Relaxed structures: Fm-3m Mg2Sn(110) on P-4m2 AlInP2(100) [zincblende (110)]

2 cells of Mg2Sn(110) on 3 of AlInP2(100), with [001] along [011]; the film is strained by +3.4% and +2.8% in the plane and −1.4% along its normal. The learned potential PET-MAD placed the film on the substrate, for up to three pairs of terminations. DFT then relaxed up to 6 Å on each side of the interface, with the rest of the substrate held and the rest of the film rigid, and the same atoms of each slab alone.

The interface (15 Al, 15 In, 40 Mg, 30 P and 20 Sn atoms), relaxed in r2SCAN+rVV10:
120
Lattice="3.9996 5.688 0 -7.9992 5.688 0 0 0 56" pbc="T T F"
P -0.003 1.447 7.226
P -4.002 7.135 7.226
P -0.003 7.135 7.226
Al -2.002 2.474 7.901
Al -6.002 8.162 7.901
Al -2.002 8.162 7.901
In 0.002 0.021 9.351
In -3.998 5.709 9.351
In 0.002 5.709 9.351
P -2 4.163 9.519
P 2 4.163 9.519
P -2 9.851 9.519
P 0.001 1.526 11.438
P -3.999 7.214 11.438
P 0.001 7.214 11.438
Al -1.999 2.829 11.496
Al -5.998 8.517 11.496
Al -1.998 8.517 11.496
In 0 0 13.467
P -2 4.138 13.467
P 2 4.138 13.467
In -4 5.688 13.467
In 0 5.688 13.467
P -2 9.826 13.467
P 0 1.55 15.467
Al -2 2.844 15.467
Al 2 2.844 15.467
P -4 7.238 15.467
P 0 7.238 15.467
Al -2 8.532 15.467
In 0 0 17.467
P -2 4.138 17.467
P 2 4.138 17.467
In -4 5.688 17.467
In 0 5.688 17.467
P -2 9.826 17.467
P 0 1.55 19.467
Al -2 2.844 19.467
Al 2 2.844 19.467
P -4 7.238 19.467
P 0 7.238 19.467
Al -2 8.532 19.467
P -1.959 4.176 21.442
In -3.99 5.656 21.44
P 1.963 4.125 21.452
In 3.964 5.666 21.471
In 0.025 5.752 21.522
P -2.007 9.825 21.462
Al -6.008 8.381 23.345
P -3.978 7.177 23.417
P -0.1 1.522 23.512
Al -1.993 3.005 23.489
P 0.056 7.322 23.543
Al -2.024 8.514 23.452
P 1.984 3.751 25.409
P -1.998 9.929 25.356
P -1.926 4.395 25.514
In 3.873 5.539 25.537
In 0.382 5.873 25.615
In -4.199 6.031 25.707
Mg -0.157 2.749 26.411
Mg -4.738 8.364 27.431
Mg -1.932 6.275 27.494
Mg -2.987 3.295 27.694
Sn -1.823 9.023 27.742
Sn 2.284 6.38 27.784
Mg -5.049 5.112 29.846
Sn -6.058 7.857 29.921
Sn -1.974 5.035 29.99
Mg 1.064 4.959 29.967
Mg -0.938 2.291 30.069
Mg -3.126 7.823 30.13
Mg -3.007 3.618 32.303
Mg -7.006 6.461 32.303
Mg -0.994 6.487 32.301
Sn 2 6.473 32.302
Mg -4.994 9.331 32.301
Sn -2 9.317 32.302
Mg -0.994 2.221 34.65
Mg -4.994 5.065 34.65
Sn -2 5.051 34.65
Sn -5.999 7.895 34.65
Mg 0.993 5.039 34.651
Mg -3.007 7.883 34.651
Mg -3.007 3.618 37
Mg -7.006 6.461 37
Mg -0.994 6.487 36.998
Sn 2 6.473 36.998
Mg -4.994 9.331 36.998
Sn -2 9.317 36.998
Mg -0.994 2.221 39.346
Mg 0.993 5.039 39.348
Mg -4.994 5.065 39.346
Sn -2 5.051 39.346
Sn -5.999 7.895 39.346
Mg -3.007 7.883 39.348
Mg -3.007 3.618 41.696
Mg -7.006 6.461 41.696
Mg -0.994 6.487 41.694
Sn 2 6.473 41.695
Mg -4.994 9.331 41.694
Sn -2 9.317 41.695
Mg -0.994 2.221 44.042
Mg 0.993 5.039 44.044
Mg -4.994 5.065 44.042
Sn -2 5.051 44.043
Sn -5.999 7.895 44.043
Mg -3.007 7.883 44.044
Mg -2.983 3.649 46.42
Mg -6.983 6.493 46.42
Mg -1.014 6.454 46.42
Sn 1.999 6.475 46.422
Mg -5.014 9.298 46.42
Sn -2 9.319 46.422
Mg -0.882 2.378 48.54
Mg 0.887 4.883 48.547
Mg -4.882 5.222 48.54
Mg -3.112 7.727 48.547
Sn -1.998 5.053 48.83
Sn -5.997 7.897 48.83

The strained slab of Fm-3m Mg2Sn(110) alone (40 Mg and 20 Sn atoms), relaxed in r2SCAN+rVV10:
60
Lattice="3.9996 5.688 0 -7.9992 5.688 0 0 0 34.56" pbc="T T F"
Sn 2.034 6.454 6.607
Sn -1.966 9.298 6.607
Mg -3.083 3.437 6.884
Mg -7.083 6.281 6.884
Mg -0.848 6.628 6.885
Mg -4.848 9.472 6.885
Mg -0.982 2.167 9.025
Mg -4.981 5.011 9.025
Sn -1.967 5.032 9.003
Mg 1.049 5.053 9.024
Sn -5.966 7.876 9.003
Mg -2.951 7.897 9.024
Mg -2.974 3.597 11.411
Mg -6.973 6.441 11.411
Mg -0.961 6.467 11.409
Sn 2.033 6.453 11.409
Mg -4.961 9.311 11.409
Sn -1.967 9.297 11.409
Mg -0.961 2.201 13.757
Mg -4.961 5.045 13.757
Sn -1.967 5.031 13.757
Mg 1.026 5.019 13.759
Sn -5.966 7.875 13.757
Mg -2.974 7.863 13.759
Mg -2.974 3.597 16.107
Mg -6.973 6.441 16.107
Mg -0.961 6.467 16.105
Sn 2.033 6.453 16.106
Mg -4.961 9.311 16.105
Sn -1.967 9.297 16.106
Mg -0.961 2.201 18.453
Mg -4.961 5.045 18.453
Sn -1.967 5.031 18.454
Mg 1.026 5.019 18.455
Sn -5.966 7.875 18.454
Mg -2.974 7.863 18.455
Mg -2.974 3.597 20.804
Mg -6.973 6.441 20.804
Mg -0.961 6.467 20.802
Sn 2.033 6.453 20.802
Mg -4.961 9.311 20.802
Sn -1.967 9.297 20.802
Mg -0.961 2.201 23.15
Mg -4.961 5.045 23.15
Sn -1.967 5.031 23.15
Mg 1.026 5.019 23.152
Sn -5.966 7.875 23.15
Mg -2.974 7.863 23.152
Mg -2.95 3.629 25.527
Mg -0.982 6.434 25.528
Mg -6.95 6.473 25.527
Sn 2.032 6.455 25.529
Mg -4.981 9.278 25.528
Sn -1.967 9.299 25.529
Mg -0.85 2.358 27.647
Mg -4.849 5.202 27.647
Mg 0.92 4.863 27.655
Mg -3.079 7.707 27.655
Sn -1.965 5.033 27.938
Sn -5.964 7.877 27.938

The interface (15 Al, 15 In, 40 Mg, 30 P and 20 Sn atoms), relaxed in r2SCAN+rVV10:
120
Lattice="3.9996 5.688 0 -7.9992 5.688 0 0 0 56" pbc="T T F"
P -2.005 3.938 7.263
P 1.995 3.938 7.263
P -2.005 9.625 7.263
In -4.005 5.266 7.846
In -0.006 5.266 7.846
In -4.005 10.954 7.846
P 0 1.528 9.401
Al -1.999 2.82 9.352
P -4 7.216 9.401
P 0 7.216 9.401
Al -5.999 8.508 9.352
Al -1.999 8.508 9.352
P -1.998 4.105 11.394
P 2.001 4.105 11.394
In -3.997 5.67 11.442
In 0.002 5.67 11.442
P -1.999 9.793 11.394
In -3.997 11.358 11.442
P 0 1.55 13.41
Al -2 2.844 13.41
Al 2 2.844 13.41
P -4 7.238 13.41
P 0 7.238 13.41
Al -2 8.532 13.41
In 0 0 15.409
P -2 4.138 15.409
P 2 4.138 15.409
In -4 5.688 15.409
In 0 5.688 15.409
P -2 9.826 15.409
P 0 1.55 17.409
Al -2 2.844 17.409
Al 2 2.844 17.409
P -4 7.238 17.409
P 0 7.238 17.409
Al -2 8.532 17.409
In 0 0 19.409
P -2 4.138 19.409
P 2 4.138 19.409
In -4 5.688 19.409
In 0 5.688 19.409
P -2 9.826 19.409
P -0.007 1.529 21.448
Al -2.039 2.808 21.381
P -3.963 7.244 21.434
P -0.039 7.219 21.402
Al -5.983 8.486 21.366
Al -1.986 8.584 21.437
P -2.107 4.116 23.349
P 2.033 4.077 23.312
In -0.003 5.51 23.266
In 3.966 5.684 23.497
P -1.93 9.897 23.475
In -3.971 5.846 23.555
Al -2.309 2.71 25.234
Al -1.668 8.38 25.304
P -0.07 1.72 25.45
P 0.016 6.751 25.413
Al 1.935 3.183 25.519
P -3.967 7.532 25.583
Mg 1.352 5.392 27.194
Sn -3.93 3.655 27.473
Mg -4.804 6.333 27.648
Mg -3.193 9.168 27.581
Sn 0.241 0.556 27.737
Mg -0.999 3.172 27.829
Sn 0.02 4.965 29.846
Mg -0.816 7.796 29.776
Mg 1.171 2.202 29.933
Mg -2.952 5.036 29.904
Mg 2.975 4.922 30.017
Sn -3.868 7.865 29.983
Sn 0.084 0.724 32.251
Sn -3.915 3.568 32.251
Mg -0.923 3.556 32.253
Mg -4.922 6.4 32.253
Mg 1.09 6.426 32.251
Mg -2.91 9.27 32.251
Mg 1.09 2.159 34.599
Mg -2.91 5.003 34.599
Sn 0.084 4.99 34.599
Mg 3.077 4.978 34.601
Sn -3.915 7.834 34.599
Mg -0.923 7.822 34.601
Sn 0.084 0.724 36.948
Sn -3.915 3.568 36.948
Mg -0.923 3.556 36.949
Mg -4.922 6.4 36.949
Mg 1.09 6.426 36.947
Mg -2.91 9.27 36.947
Mg 1.09 2.159 39.295
Mg -2.91 5.003 39.295
Sn 0.084 4.99 39.296
Mg 3.077 4.978 39.297
Sn -3.915 7.834 39.296
Mg -0.923 7.822 39.297
Sn 0.084 0.724 41.644
Sn -3.915 3.568 41.644
Mg -0.923 3.556 41.646
Mg -4.922 6.4 41.646
Mg 1.09 6.426 41.644
Mg -2.91 9.27 41.644
Mg 1.09 2.159 43.992
Mg -2.91 5.003 43.992
Sn 0.084 4.99 43.992
Mg 3.077 4.978 43.994
Sn -3.915 7.834 43.992
Mg -0.923 7.822 43.994
Sn 0.084 0.726 46.371
Sn -3.916 3.57 46.371
Mg -0.899 3.588 46.369
Mg -4.899 6.432 46.369
Mg 1.069 6.393 46.37
Mg -2.93 9.236 46.37
Mg 1.202 2.317 48.489
Mg 2.971 4.822 48.497
Mg -2.798 5.161 48.489
Mg -1.028 7.666 48.497
Sn 0.086 4.992 48.779
Sn -3.913 7.835 48.779
